Relaxed structures from a DFT study of interstitial H near the interface of amorphous SiO2 on amorphous InGaZnO4

They can include metastable forms and reference structures, such as a clean host or a free molecule. Learned potentials proposed many of the starting structures, and made any amorphous part.

A periodic cell (Ga20HIn20O150Si35Zn20, charge -1), relaxed in r2SCAN:
246
Lattice="11 0 0 0 11 0 0 0 26.3236" pbc="T T T"
O 6.892 4.532 0.017
O 4.783 10.315 0.001
Si 9.301 10.047 0.102
O 7.611 9.955 0.19
O 9.766 0.529 0.357
O 6.748 1.888 0.464
O 1.52 7.511 0.529
Zn 8.875 2.137 0.603
O 4.653 3.738 0.575
Zn 0.424 5.798 0.58
Ga 6.287 0.152 0.742
O 2.173 2.536 0.727
O 2.154 10.476 0.816
In 5.395 5.796 0.9
O 9.512 6.058 0.939
O 6.611 7.48 1.153
O 9.976 9.054 1.225
In 8.594 7.568 1.899
Ga 0.895 8.708 1.933
Zn 2.995 3.898 1.983
In 1.922 1.023 2.199
O 9.054 3.223 2.183
O 1.05 4.75 2.194
O 6.049 10.766 2.502
O 4.309 5.409 2.67
Zn 4.623 9.365 2.736
O 2.716 8.458 2.844
Ga 10.694 3.615 2.867
O 10.951 7.462 3.096
O 0.742 10.247 3.136
O 6 2.842 3.17
O 0.448 2.01 3.312
O 3.52 10.934 3.346
O 3.135 2.548 3.447
Zn 7.861 2.49 3.473
O 8.149 8.542 3.682
Ga 5.561 4.516 3.78
Zn 3.668 6.988 3.751
O 7.024 5.63 3.914
Zn 0.796 5.903 3.929
Zn 7.41 10.289 3.876
In 5.046 1.205 4.024
O 8.559 0.83 4.233
Ga 2.248 9.849 4.16
O 5.138 8.209 4.29
O 10.365 4.516 4.51
In 10.646 0.615 4.659
In 9.951 8.18 4.79
O 2.426 6.128 4.933
Zn 6.837 7.401 4.9
Ga 2.564 2.215 5.181
O 6.173 10.886 5.291
O 1.75 0.566 5.399
O 4.775 4.585 5.446
In 8.404 4.933 5.387
O 7.294 3.147 5.571
O 2.653 9.014 5.711
O 10.57 9.843 5.76
O 4.262 1.891 5.92
O 8.598 6.951 5.853
Zn 5.046 9.314 5.997
O 0.199 6.998 6.085
O 10.118 1.857 6.318
O 1.873 3.566 6.28
Ga 3.17 4.989 6.291
In 7.937 1.244 6.369
Zn 10.875 3.652 6.355
Ga 1.894 7.533 6.519
Ga 5.646 3.517 6.738
O 6.241 7.957 6.971
O 9.459 4.775 7.287
In 2.008 10.491 7.264
O 3.029 6.403 7.441
Ga 10.013 6.623 7.498
O 8.185 10.511 7.484
O 6.141 1.838 7.608
O 6.61 4.924 7.643
Zn 10.055 9.823 7.644
O 4.249 10.151 7.582
Ga 4.512 0.971 7.679
O 4.014 3.915 7.894
Ga 7.534 8.845 7.934
O 2.744 1.279 8.195
O 1.56 8.622 8.164
O 9.234 8.12 8.276
Zn 10.359 1.661 8.369
O 8.496 2.242 8.449
Ga 2.395 3.051 8.44
Zn 5.68 6.613 8.374
O 0.324 0 8.471
Ga 7.963 4.046 8.617
O 0.555 3.262 8.742
O 0.386 6.155 8.751
Ga 6.824 1.494 9.406
In 2.292 6.987 9.4
O 4.361 7.644 9.475
O 6.87 9.107 9.645
O 5.031 0.73 9.68
Ga 10.78 4.696 9.656
In 4.782 9.62 9.777
O 6.628 3.32 9.921
Zn 4.842 4.114 9.853
O 8.949 4.953 9.912
Zn 0.915 9.682 10.007
O 3.123 3.06 10.232
O 6.288 6.114 10.421
O 3.483 5.578 10.572
O 2.844 10.137 10.729
O 7.658 0.715 10.835
O 10.309 10.374 10.877
In 3.135 1.147 10.962
In 8.358 9.683 10.987
O 1.385 8.03 11.079
Ga 7.934 5.867 11.228
O 0.523 5.017 11.319
Ga 4.785 6.748 11.312
O 9.757 2.545 11.406
Zn 2.345 4.292 11.513
O 8.954 7.335 11.683
Ga 10.566 0.933 11.87
O 1.27 1.634 11.943
In 7.734 2.622 11.859
O 4.799 8.541 11.984
O 5.689 2.538 12.325
In 0.146 6.965 12.368
Zn 10.518 3.905 12.594
O 7.629 4.643 12.573
In 2.714 8.972 12.724
O 7.626 9.533 12.928
O 3.601 1.119 13.03
O 4.58 5.749 13.062
O 9.918 0.099 13.447
O 2.459 4.198 13.43
O 2.206 6.899 13.378
Si 5.1 1.557 13.515
Ga 5.796 9.219 13.492
O 5.94 0.17 13.64
Zn 8.533 7.913 13.591
O 10.235 5.568 13.651
O 10.422 8.439 13.73
O 1.369 10.207 13.718
In 5.965 4.236 13.884
Si 3.124 5.644 13.88
In 1.891 2.063 13.966
O 8.209 2.143 14.029
Zn 7.91 0.202 14.05
O 10.847 2.751 14.092
Si 10.848 9.943 14.183
O 6.617 7.715 14.342
O 4.127 9.182 14.44
O 5.087 2.557 14.759
Si 9.478 2.611 14.967
Si 9.759 5.521 15.2
O 8.633 6.699 15.415
O 9.095 4.092 15.519
O 6.369 5.287 15.535
O 3.422 5.627 15.469
Si 6.971 6.738 15.602
O 10.423 10.11 15.748
O 2.123 2.097 15.928
Si 4.103 9.688 16.002
O 0.023 5.783 16.15
O 9.779 1.641 16.197
O 5.49 10.488 16.221
O 2.826 10.59 16.268
O 7.963 10.88 16.355
Si 9.599 0.119 16.737
Si 2.396 0.973 17.036
Si 3.553 5.089 17.002
O 6.583 7.426 17.006
O 4.155 8.47 17.05
O 4.382 3.729 17.09
Si 6.567 0.169 17.198
O 6.229 1.74 17.37
O 2.045 4.889 17.583
Si 0.553 5.52 17.648
Si 5.191 7.515 17.843
O 1.084 0.627 17.864
Si 4.88 2.466 17.939
O 4.383 6.127 17.941
O 3.673 1.39 17.986
O 9.819 10.933 18.277
O 0.636 6.978 18.351
O 10.493 4.599 18.459
O 6.541 10.493 18.671
Si 0.072 0.793 19.208
O 9.995 2.119 19.313
O 5.683 8.091 19.288
O 5.293 2.996 19.428
O 2.642 8.274 19.544
Si 10.228 3.626 19.741
Si 1.35 7.313 19.747
Si 5.909 9.61 19.862
H 1.155 1.501 19.969
O 4.415 10.053 20.337
O 1.917 5.954 20.39
O 10.955 10.607 20.392
O 3.037 3.593 20.602
Si 4.633 3.718 20.697
O 0.485 3.787 20.723
O 8.992 4.156 20.709
O 4.99 5.308 20.807
O 0.35 8.043 20.779
Si 3.355 8.944 20.844
Si 1.824 4.519 21.092
O 6.787 9.736 21.211
Si 0.586 9.553 21.375
O 4.06 7.737 21.709
O 2.192 9.677 21.687
Si 4.926 6.402 21.997
O 5.07 2.995 22.069
Si 8.82 3.936 22.296
O 6.459 6.824 22.281
O 7.619 2.918 22.616
O 1.882 4.776 22.692
Si 6.798 10.298 22.748
O 10.88 9.63 22.824
O 6.106 0.757 22.9
O 8.841 7.954 22.858
Si 6.169 2.355 23.039
O 10.179 3.434 23.011
O 8.48 5.343 23.114
O 8.373 10.527 23.106
Si 7.757 6.823 23.203
O 4.332 5.623 23.324
Si 9.438 9.362 23.435
O 6.118 9.263 23.771
Si 2.89 5.102 23.889
O 5.806 2.815 24.559
Si 10.583 3.441 24.579
O 2.329 6.372 24.745
O 0.756 2.361 24.829
O 2.972 3.736 24.784
O 7.429 6.874 24.805
O 9.638 9.289 25.035
O 3.018 0.958 25.121
O 2.826 9.108 25.083
O 10.909 4.935 25.174
O 9.156 3.163 25.341
Si 2.266 2.4 25.429
In 8.684 5.266 25.573
In 6.151 8.46 25.626
Si 2.726 7.601 25.721
Si 3.171 10.505 25.882
Si 5.969 3.19 26.12
O 4.275 7.294 26.21

A periodic cell (Ga20HIn20O150Si35Zn20, charge -1), relaxed in r2SCAN:
246
Lattice="11 0 0 0 11 0 0 0 26.3236" pbc="T T T"
O 6.946 4.578 0.003
O 4.38 7.44 0.045
Si 9.329 10.148 0.109
O 4.753 10.381 0.106
O 7.639 10.027 0.188
O 6.747 1.951 0.443
O 9.77 0.607 0.503
O 4.682 3.841 0.544
Zn 0.542 5.808 0.481
O 1.577 7.552 0.547
Zn 8.856 2.216 0.617
Ga 6.295 0.214 0.728
O 2.247 2.574 0.683
O 2.102 10.5 0.793
In 5.482 5.851 0.927
O 9.646 6.039 0.947
O 6.794 7.463 1.124
O 10.039 9.086 1.143
Zn 3.048 3.943 1.937
In 8.76 7.572 1.911
Ga 0.93 8.798 1.882
In 1.921 1.086 2.158
O 9.063 3.299 2.199
O 1.103 4.79 2.163
O 6.078 10.829 2.496
Zn 4.612 9.438 2.647
O 4.345 5.466 2.669
Ga 10.72 3.685 2.838
O 2.723 8.522 2.832
O 10.951 7.541 3.079
O 0.746 10.309 3.128
O 6.024 2.89 3.162
O 0.477 2.082 3.304
O 3.525 10.996 3.305
O 3.17 2.604 3.421
Zn 7.882 2.532 3.474
Zn 3.69 7.052 3.722
O 8.197 8.579 3.663
Ga 5.573 4.556 3.78
Zn 7.43 10.317 3.843
O 7.04 5.667 3.91
Zn 0.836 5.972 3.851
In 5.065 1.244 3.994
Ga 2.263 9.912 4.138
O 8.575 0.864 4.219
O 5.162 8.281 4.228
O 10.394 4.597 4.482
In 10.663 0.663 4.628
Zn 6.856 7.45 4.842
In 9.976 8.232 4.807
O 2.438 6.195 4.912
Ga 2.585 2.262 5.143
O 6.199 10.93 5.275
O 1.773 0.614 5.376
O 4.787 4.63 5.444
In 8.425 4.978 5.369
O 7.311 3.189 5.571
O 2.652 9.061 5.691
O 10.576 9.907 5.771
O 4.284 1.933 5.9
O 8.609 6.997 5.855
Zn 5.063 9.353 5.948
O 0.21 7.05 6.103
O 1.891 3.607 6.248
In 7.94 1.264 6.34
O 10.131 1.916 6.279
Zn 10.898 3.707 6.295
Ga 3.171 5.029 6.261
Ga 1.914 7.572 6.498
Ga 5.649 3.538 6.723
O 6.227 7.968 6.928
In 2.009 10.529 7.234
O 9.474 4.803 7.273
O 3.031 6.429 7.426
Ga 10.016 6.658 7.498
O 4.262 10.17 7.546
O 8.162 10.54 7.493
Ga 4.532 0.989 7.648
O 6.156 1.86 7.599
O 6.61 4.937 7.652
Zn 10.04 9.879 7.652
O 4.026 3.947 7.893
Ga 7.526 8.851 7.884
O 2.772 1.301 8.183
O 1.592 8.656 8.169
Zn 10.394 1.709 8.304
Zn 5.662 6.624 8.342
O 9.232 8.159 8.277
O 0.342 0.044 8.442
O 8.517 2.241 8.428
Ga 2.427 3.073 8.442
Ga 7.975 4.04 8.585
O 0.589 3.288 8.731
O 0.366 6.187 8.776
Ga 6.857 1.464 9.387
In 2.289 6.989 9.389
O 4.363 7.637 9.475
Ga 10.779 4.697 9.647
O 6.848 9.07 9.601
O 5.06 0.716 9.661
In 4.768 9.618 9.722
Zn 4.874 4.136 9.837
O 6.651 3.295 9.912
O 8.943 4.931 9.9
Zn 0.944 9.662 9.962
O 3.165 3.056 10.235
O 6.24 6.059 10.424
O 3.448 5.582 10.566
O 2.853 10.129 10.709
O 7.694 0.687 10.835
O 10.31 10.333 10.789
In 3.154 1.137 10.94
In 8.37 9.604 10.91
O 1.389 8.019 11.085
Ga 7.904 5.833 11.204
O 0.525 4.974 11.315
Ga 4.753 6.73 11.321
O 9.768 2.547 11.384
Zn 2.36 4.269 11.515
O 8.941 7.287 11.643
Ga 10.564 0.911 11.752
In 7.736 2.65 11.805
O 1.268 1.6 11.912
O 4.739 8.496 12.036
O 5.7 2.483 12.32
In 0.146 6.897 12.335
Zn 10.571 3.84 12.619
O 7.606 4.634 12.573
In 2.679 8.939 12.732
O 7.568 9.456 12.831
O 3.591 1.086 13.022
O 4.548 5.694 13.056
O 9.899 0.066 13.318
O 2.427 4.151 13.439
O 2.181 6.856 13.38
Si 5.092 1.516 13.511
Zn 8.498 7.865 13.543
Ga 5.731 9.182 13.53
O 5.912 0.112 13.628
O 10.397 8.403 13.618
Zn 7.891 0.203 13.695
O 10.272 5.501 13.663
O 1.338 10.194 13.737
In 5.941 4.199 13.877
Si 3.097 5.6 13.887
In 1.876 1.983 13.962
O 8.195 2.1 13.987
O 10.838 2.655 14.124
Si 10.791 9.903 14.078
O 6.591 7.711 14.355
O 4.043 9.195 14.514
O 5.085 2.513 14.754
Si 9.445 2.538 14.963
Si 9.761 5.464 15.203
O 8.622 6.649 15.347
O 9.093 4.026 15.511
O 6.358 5.258 15.517
O 3.412 5.606 15.468
Si 6.968 6.705 15.588
O 10.243 10.012 15.61
O 2.126 1.998 15.93
Si 4.01 9.68 16.089
O 9.668 1.517 16.188
O 10.977 5.757 16.2
O 5.317 10.614 16.246
O 2.692 10.497 16.507
O 7.815 10.763 16.485
Si 9.428 10.975 16.622
Si 3.541 5.071 17.008
O 6.612 7.386 17
Si 2.423 0.996 17.133
O 4.363 3.703 17.065
O 4.198 8.461 17.122
Si 6.427 0.174 17.263
O 6.246 1.767 17.454
O 2.04 4.892 17.58
Si 0.51 5.411 17.693
O 4.417 6.08 17.932
Si 5.235 7.457 17.862
O 3.721 1.403 18.037
Si 4.899 2.521 18.003
O 1.167 0.94 18.138
O 9.903 10.639 18.11
O 10.505 4.332 18.359
O 0.485 6.795 18.525
O 6.318 10.473 18.718
Si 10.86 0.612 19.006
O 9.913 1.899 19.261
O 5.751 7.983 19.311
O 5.296 3.117 19.461
Si 10.334 3.411 19.695
Si 5.731 9.516 19.88
O 2.524 7.583 19.977
Si 0.993 7.004 20.051
O 4.157 9.729 20.21
O 0.299 10.833 20.338
O 3.027 3.932 20.415
O 0.691 3.212 20.467
Si 4.582 3.853 20.716
O 9.139 4.025 20.658
O 0.105 8.204 20.706
O 0.851 5.617 20.829
O 5.165 5.348 20.995
Si 3.273 8.605 20.985
O 6.543 9.78 21.246
Si 0.589 9.616 21.342
Si 1.703 4.229 21.374
O 2.147 9.466 21.763
O 4.191 7.718 21.983
O 4.905 3.009 22.073
Si 8.842 3.932 22.235
Si 5.108 6.404 22.211
O 6.626 6.963 22.309
O 7.516 3.058 22.523
H 1.59 3.267 22.501
O 2.533 5.302 22.501
O 10.815 9.929 22.712
Si 6.688 10.361 22.763
O 6.05 0.842 22.894
O 8.999 8.045 22.863
Si 6.09 2.445 22.994
O 10.146 3.352 22.996
O 8.628 5.393 22.996
O 8.283 10.581 23.01
Si 7.95 6.872 23.174
Si 9.434 9.525 23.386
O 4.741 5.685 23.666
Si 3.179 5.177 23.927
O 6.073 9.376 23.869
O 5.809 2.886 24.538
Si 10.604 3.436 24.548
O 3.007 3.724 24.682
O 7.636 6.927 24.784
O 0.76 2.357 24.859
O 2.54 6.316 24.928
O 9.677 9.536 24.979
O 3.027 0.961 25.095
O 10.955 4.949 25.09
O 2.882 9.12 25.104
O 9.184 3.198 25.344
Si 2.301 2.424 25.374
In 8.761 5.294 25.591
In 6.288 8.457 25.64
Si 2.839 7.638 25.8
Si 3.177 10.533 25.891
Si 5.99 3.263 26.089

A periodic cell (Ga20HIn20O150Si35Zn20, charge -1), relaxed in r2SCAN:
246
Lattice="11 0 0 0 11 0 0 0 26.3236" pbc="T T T"
O 6.917 4.542 0.074
Si 9.323 10.086 0.091
O 4.732 10.293 0.12
O 7.631 9.971 0.178
O 9.772 0.553 0.446
O 6.732 1.893 0.47
O 1.557 7.482 0.549
Zn 8.849 2.154 0.608
O 4.659 3.765 0.593
Zn 0.464 5.782 0.56
Ga 6.287 0.15 0.736
O 2.174 2.492 0.73
O 2.077 10.41 0.825
In 5.431 5.809 0.944
O 9.558 6.029 0.976
O 6.659 7.491 1.168
O 10.015 9.046 1.163
In 8.655 7.577 1.889
Ga 0.933 8.745 1.888
Zn 3.029 3.876 1.956
In 1.909 1.007 2.199
O 9.073 3.228 2.196
O 1.084 4.737 2.188
O 6.077 10.78 2.507
O 4.326 5.417 2.694
Zn 4.633 9.377 2.677
O 2.74 8.466 2.837
Ga 10.715 3.621 2.866
O 10.982 7.492 3.084
O 6.022 2.846 3.184
O 0.747 10.252 3.153
O 0.478 2.028 3.346
O 3.526 10.938 3.323
O 3.165 2.548 3.442
Zn 7.88 2.487 3.474
O 8.185 8.548 3.675
Ga 5.572 4.516 3.792
Zn 3.69 7.003 3.752
O 7.035 5.632 3.92
Zn 0.835 5.921 3.877
Zn 7.427 10.288 3.869
In 5.055 1.202 4.01
O 8.576 0.829 4.24
Ga 2.269 9.843 4.151
O 5.161 8.233 4.264
O 10.389 4.541 4.503
In 10.662 0.614 4.664
In 9.983 8.183 4.787
O 2.438 6.144 4.936
Zn 6.856 7.411 4.871
Ga 2.576 2.216 5.165
O 6.192 10.895 5.292
O 1.772 0.566 5.4
In 8.426 4.944 5.376
O 4.789 4.59 5.458
O 7.312 3.159 5.589
O 2.666 9.013 5.709
O 10.578 9.847 5.775
O 4.276 1.89 5.916
O 8.614 6.963 5.857
Zn 5.058 9.317 5.973
O 0.211 7.009 6.104
O 10.13 1.87 6.312
O 1.89 3.564 6.276
Zn 10.892 3.663 6.329
Ga 3.177 4.987 6.285
In 7.941 1.239 6.359
Ga 1.913 7.529 6.514
Ga 5.662 3.515 6.74
O 6.237 7.943 6.949
O 9.47 4.776 7.289
In 2.018 10.491 7.254
O 3.034 6.392 7.446
Ga 10.018 6.629 7.502
O 8.183 10.514 7.498
O 6.156 1.834 7.612
O 4.266 10.146 7.571
Ga 4.529 0.967 7.661
O 6.615 4.919 7.663
Zn 10.055 9.831 7.651
O 4.027 3.907 7.901
Ga 7.534 8.834 7.896
O 2.767 1.267 8.207
O 1.589 8.623 8.175
Zn 10.383 1.666 8.342
O 9.233 8.124 8.289
Ga 2.416 3.041 8.443
Zn 5.688 6.609 8.372
O 0.34 0.002 8.463
O 8.514 2.226 8.452
Ga 7.984 4.031 8.6
O 0.579 3.257 8.741
O 0.378 6.161 8.774
Ga 6.849 1.464 9.405
In 2.3 6.968 9.402
O 4.37 7.629 9.486
O 6.859 9.076 9.611
O 5.057 0.709 9.681
Ga 10.793 4.68 9.656
In 4.779 9.608 9.748
Zn 4.862 4.105 9.841
O 6.647 3.297 9.919
O 8.959 4.91 9.925
Zn 0.945 9.652 9.981
O 3.147 3.043 10.24
O 6.289 6.096 10.426
O 3.492 5.562 10.572
O 2.858 10.119 10.731
O 7.694 0.69 10.848
O 10.328 10.33 10.845
In 8.382 9.618 10.908
In 3.156 1.128 10.952
O 1.399 8.01 11.084
Ga 7.938 5.845 11.219
O 0.551 4.975 11.317
Ga 4.786 6.73 11.32
O 9.78 2.521 11.406
Zn 2.381 4.272 11.527
O 8.977 7.302 11.654
Ga 10.585 0.898 11.817
In 7.749 2.656 11.811
O 1.284 1.601 11.944
O 4.773 8.504 12.029
O 5.714 2.502 12.318
In 0.158 6.913 12.347
Zn 10.587 3.836 12.606
O 7.616 4.64 12.579
In 2.712 8.945 12.736
O 7.6 9.47 12.833
O 3.612 1.097 13.03
O 4.577 5.718 13.064
O 9.936 0.059 13.397
O 2.201 6.873 13.373
Si 5.117 1.527 13.506
O 2.46 4.174 13.453
Ga 5.772 9.191 13.521
O 5.943 0.127 13.615
O 10.243 5.501 13.624
Zn 8.532 7.886 13.553
Zn 7.921 0.205 13.713
O 10.425 8.399 13.693
O 1.376 10.177 13.758
In 5.961 4.215 13.894
Si 3.125 5.629 13.892
In 1.911 2.021 13.974
O 8.222 2.096 13.998
O 10.86 2.677 14.128
Si 10.841 9.898 14.151
O 6.646 7.725 14.36
O 4.102 9.21 14.504
O 5.109 2.521 14.751
Si 9.47 2.543 14.968
Si 9.769 5.452 15.173
O 8.665 6.651 15.382
O 9.089 4.029 15.507
O 6.379 5.288 15.528
O 3.428 5.669 15.472
Si 7.01 6.726 15.604
O 10.36 10.041 15.708
O 2.119 2.035 15.943
O 0.05 5.679 16.108
Si 4.088 9.706 16.075
O 9.722 1.553 16.213
O 5.427 10.596 16.241
O 2.771 10.54 16.462
O 7.919 10.758 16.562
Si 9.523 0.019 16.695
O 4.374 3.733 16.998
Si 3.603 5.125 17.005
O 6.669 7.427 17.009
Si 2.519 1.028 17.112
O 4.241 8.484 17.107
Si 6.503 0.209 17.271
O 6.342 1.811 17.376
O 2.099 4.993 17.615
Si 0.57 5.505 17.622
O 3.854 1.413 17.944
Si 4.994 2.576 17.939
O 4.492 6.116 17.925
Si 5.286 7.505 17.865
O 1.32 0.967 18.189
O 10.005 10.788 18.209
O 0.463 6.976 18.288
O 10.597 4.512 18.451
O 6.366 10.563 18.751
Si 0.006 0.749 19.068
O 10.141 2.087 19.323
O 5.775 8.068 19.306
O 5.371 3.22 19.353
O 2.485 7.96 19.628
Si 0.964 7.407 19.75
Si 10.411 3.602 19.78
Si 5.788 9.591 19.905
O 4.232 9.843 20.29
O 0.033 8.576 20.361
O 0.416 0.131 20.496
H 3.433 2.567 20.458
O 3.139 4.826 20.528
O 0.768 3.59 20.647
Si 4.428 3.687 20.655
O 9.171 4.126 20.709
O 0.885 6.166 20.777
Si 3.275 8.668 20.86
O 5.428 5.124 20.957
Si 1.689 4.808 21.163
Si 0.6 9.762 21.316
O 6.621 9.793 21.269
O 4.06 7.523 21.683
O 2.129 9.418 21.739
Si 5.031 6.24 22.011
O 4.886 3.041 22.148
Si 8.809 3.945 22.274
O 6.442 6.942 22.445
O 7.54 3.001 22.527
O 10.778 9.844 22.687
O 1.81 4.759 22.781
Si 6.689 10.377 22.795
O 6.049 0.848 22.919
O 8.879 8.013 22.857
Si 6.075 2.46 23.005
O 10.15 3.396 23.007
O 8.529 5.381 23.059
O 8.282 10.576 23.093
Si 7.818 6.854 23.217
O 4.349 5.55 23.363
Si 9.401 9.464 23.392
Si 2.915 5.035 23.91
O 6.028 9.387 23.872
O 5.842 2.892 24.57
Si 10.569 3.416 24.571
O 0.729 2.323 24.84
O 2.975 3.656 24.791
O 2.374 6.287 24.824
O 7.563 6.91 24.842
O 9.691 9.431 24.98
O 2.978 0.888 25.142
O 2.839 9.058 25.101
O 10.901 4.906 25.177
O 9.135 3.152 25.334
Si 2.246 2.345 25.427
In 8.711 5.256 25.607
In 6.192 8.436 25.632
Si 2.767 7.551 25.744
Si 3.144 10.45 25.916
Si 5.974 3.215 26.13
O 4.321 7.291 26.24

A periodic cell (Ga20HIn20O150Si35Zn20, charge +1), relaxed in r2SCAN:
246
Lattice="11 0 0 0 11 0 0 0 26.3236" pbc="T T T"
O 7.633 9.994 0.144
Si 9.325 10.094 0.124
O 9.774 0.569 0.433
O 6.734 1.917 0.407
O 1.54 7.522 0.478
Zn 8.853 2.167 0.633
O 4.645 3.774 0.571
Zn 0.457 5.8 0.605
Ga 6.291 0.179 0.724
O 2.185 2.515 0.729
O 2.162 10.466 0.785
In 5.39 5.824 0.93
O 9.555 6.05 0.999
O 6.651 7.479 1.136
O 9.989 9.045 1.19
In 8.631 7.57 1.939
Ga 0.91 8.706 1.935
Zn 2.994 3.899 2.001
In 1.907 1.013 2.201
O 9.034 3.265 2.194
O 1.062 4.751 2.2
O 6.054 10.78 2.472
O 4.303 5.421 2.678
Zn 4.626 9.383 2.739
O 2.695 8.46 2.834
Ga 10.685 3.63 2.874
O 10.938 7.475 3.095
O 0.742 10.261 3.115
O 5.997 2.859 3.157
O 0.434 2.02 3.3
O 3.517 10.935 3.327
O 3.133 2.545 3.446
Zn 7.857 2.511 3.496
O 8.154 8.562 3.692
Ga 5.564 4.528 3.789
Zn 3.655 7 3.756
O 7.027 5.647 3.909
Zn 0.786 5.916 3.943
Zn 7.401 10.306 3.873
In 5.034 1.223 4.009
O 8.554 0.841 4.235
Ga 2.241 9.862 4.16
O 5.132 8.215 4.26
O 10.361 4.537 4.512
In 10.641 0.63 4.657
In 9.952 8.194 4.811
O 2.418 6.143 4.94
Zn 6.826 7.411 4.896
Ga 2.566 2.228 5.184
O 6.145 10.892 5.268
O 1.758 0.575 5.383
O 4.773 4.602 5.449
In 8.398 4.955 5.396
O 7.292 3.161 5.566
O 2.665 9.02 5.704
O 10.612 9.853 5.757
O 4.27 1.912 5.918
O 8.592 6.972 5.87
Zn 5.02 9.322 5.973
O 0.197 7.007 6.104
O 10.114 1.877 6.31
O 1.871 3.577 6.279
Zn 10.876 3.67 6.349
Ga 3.166 4.997 6.294
In 7.932 1.257 6.367
Ga 1.899 7.543 6.518
Ga 5.636 3.517 6.735
O 6.21 7.945 6.932
O 9.454 4.783 7.295
In 2.005 10.503 7.25
O 3.029 6.41 7.446
O 8.187 10.494 7.428
Ga 10.013 6.632 7.518
O 6.147 1.839 7.615
O 6.604 4.921 7.646
Zn 10.054 9.834 7.633
O 4.248 10.159 7.575
Ga 4.516 0.98 7.668
O 4.01 3.922 7.901
Ga 7.522 8.833 7.865
O 2.752 1.282 8.194
O 1.57 8.631 8.17
Zn 10.369 1.671 8.345
O 9.222 8.134 8.289
Zn 5.659 6.614 8.358
O 0.327 0.01 8.454
O 8.497 2.227 8.459
Ga 2.399 3.051 8.451
Ga 7.968 4.039 8.598
O 0.56 3.263 8.748
O 0.367 6.16 8.784
Ga 6.828 1.477 9.422
In 2.286 6.977 9.4
O 4.354 7.642 9.488
O 6.844 9.11 9.572
O 5.041 0.727 9.691
Ga 10.776 4.681 9.671
In 4.763 9.623 9.735
Zn 4.842 4.124 9.841
O 6.627 3.314 9.921
O 8.94 4.916 9.929
Zn 0.933 9.665 9.973
O 3.133 3.055 10.244
O 6.272 6.109 10.416
O 3.476 5.576 10.582
O 2.845 10.136 10.731
O 10.316 10.35 10.832
O 7.683 0.714 10.875
In 8.378 9.621 10.861
In 3.152 1.143 10.968
O 1.382 8.021 11.083
Ga 7.921 5.872 11.206
O 0.529 4.99 11.335
Ga 4.773 6.749 11.31
O 9.771 2.554 11.412
Zn 2.36 4.285 11.525
O 8.963 7.324 11.644
Ga 10.573 0.923 11.792
In 7.737 2.712 11.796
O 1.272 1.621 11.948
O 4.758 8.517 12.032
In 0.133 6.926 12.344
O 5.713 2.547 12.353
Zn 10.562 3.861 12.626
O 7.606 4.686 12.589
In 2.69 8.951 12.705
O 7.558 9.484 12.773
O 3.605 1.145 13.053
O 4.565 5.751 13.082
O 9.925 0.083 13.378
O 2.177 6.892 13.393
Si 5.111 1.569 13.534
O 2.447 4.195 13.457
Zn 8.5 7.927 13.533
Ga 5.756 9.229 13.505
O 5.931 0.161 13.642
Zn 7.907 0.248 13.563
O 10.211 5.529 13.65
O 10.39 8.415 13.679
O 1.365 10.181 13.741
In 5.957 4.255 13.9
Si 3.108 5.65 13.89
In 1.894 2.064 13.965
O 8.208 2.118 13.987
Si 10.827 9.913 14.114
O 10.847 2.706 14.155
O 6.663 7.819 14.426
O 4.077 9.245 14.489
O 5.104 2.56 14.788
Si 9.443 2.559 14.966
Si 9.729 5.466 15.191
O 9.055 4.038 15.528
O 6.325 5.357 15.541
O 3.402 5.668 15.488
O 8.645 6.668 15.453
Si 6.994 6.777 15.64
O 10.366 10.053 15.68
O 2.142 2.103 15.945
Si 4.048 9.736 16.045
O 0.019 5.671 16.136
O 9.686 1.562 16.22
O 5.391 10.61 16.264
O 2.747 10.586 16.463
Si 9.508 0.013 16.645
O 7.91 10.727 16.557
Si 3.585 5.139 17.007
Si 2.509 1.076 17.094
O 4.44 3.796 17.083
O 6.618 7.448 17.071
O 4.17 8.509 17.085
Si 6.511 0.207 17.235
O 6.355 1.813 17.358
O 2.089 4.933 17.632
Si 0.571 5.478 17.62
Si 5.012 2.557 17.911
Si 5.208 7.548 17.858
O 3.833 1.45 17.974
O 4.39 6.169 17.984
O 1.319 1.028 18.196
O 10.006 10.759 18.164
O 0.556 6.974 18.286
O 10.595 4.519 18.498
O 6.382 10.602 18.745
Si 10.989 0.724 19.007
O 5.612 8.143 19.337
O 10.114 2.033 19.361
O 5.414 3.073 19.407
O 2.523 8.229 19.626
Si 1.145 7.354 19.711
Si 10.355 3.567 19.781
Si 5.84 9.661 19.914
O 3.155 3.963 20.394
O 0.438 10.971 20.391
O 0.136 8.326 20.545
O 4.316 10.001 20.461
Si 4.736 3.813 20.649
O 1.458 6.04 20.562
O 0.673 3.543 20.705
O 9.121 4.099 20.706
Si 3.415 8.743 20.848
O 5.285 5.331 20.869
Si 1.837 4.56 21.079
O 6.737 9.793 21.24
Si 0.503 9.685 21.303
O 4.044 7.588 21.757
O 2.163 9.443 21.857
O 4.968 2.987 22.018
Si 5.068 6.351 22.093
Si 8.831 3.959 22.293
O 6.515 6.966 22.393
O 7.543 3.03 22.553
O 2.002 4.719 22.667
O 10.816 9.853 22.716
O 8.93 8.046 22.85
H 2.302 9.476 22.827
Si 6.747 10.361 22.782
O 6.068 0.824 22.883
Si 6.109 2.426 23.011
O 10.166 3.419 23.021
O 8.556 5.413 23.017
O 8.327 10.604 23.113
Si 7.877 6.883 23.227
O 4.439 5.55 23.371
Si 9.42 9.479 23.448
O 6.075 9.331 23.803
Si 2.957 5.082 23.903
O 5.761 2.882 24.525
Si 10.58 3.454 24.596
O 2.384 6.413 24.652
O 0.754 2.368 24.823
O 2.971 3.741 24.815
O 7.592 6.941 24.826
O 2.821 9.135 24.991
O 9.739 9.439 25.01
O 3.002 0.955 25.076
O 10.921 4.949 25.173
Si 2.26 2.396 25.439
O 9.15 3.183 25.352
In 6.195 8.476 25.645
In 8.708 5.275 25.658
Si 2.747 7.617 25.683
Si 3.184 10.518 25.866
Si 5.948 3.229 26.098
O 4.292 7.332 26.18
O 6.867 4.578 26.295
O 4.789 10.33 26.293
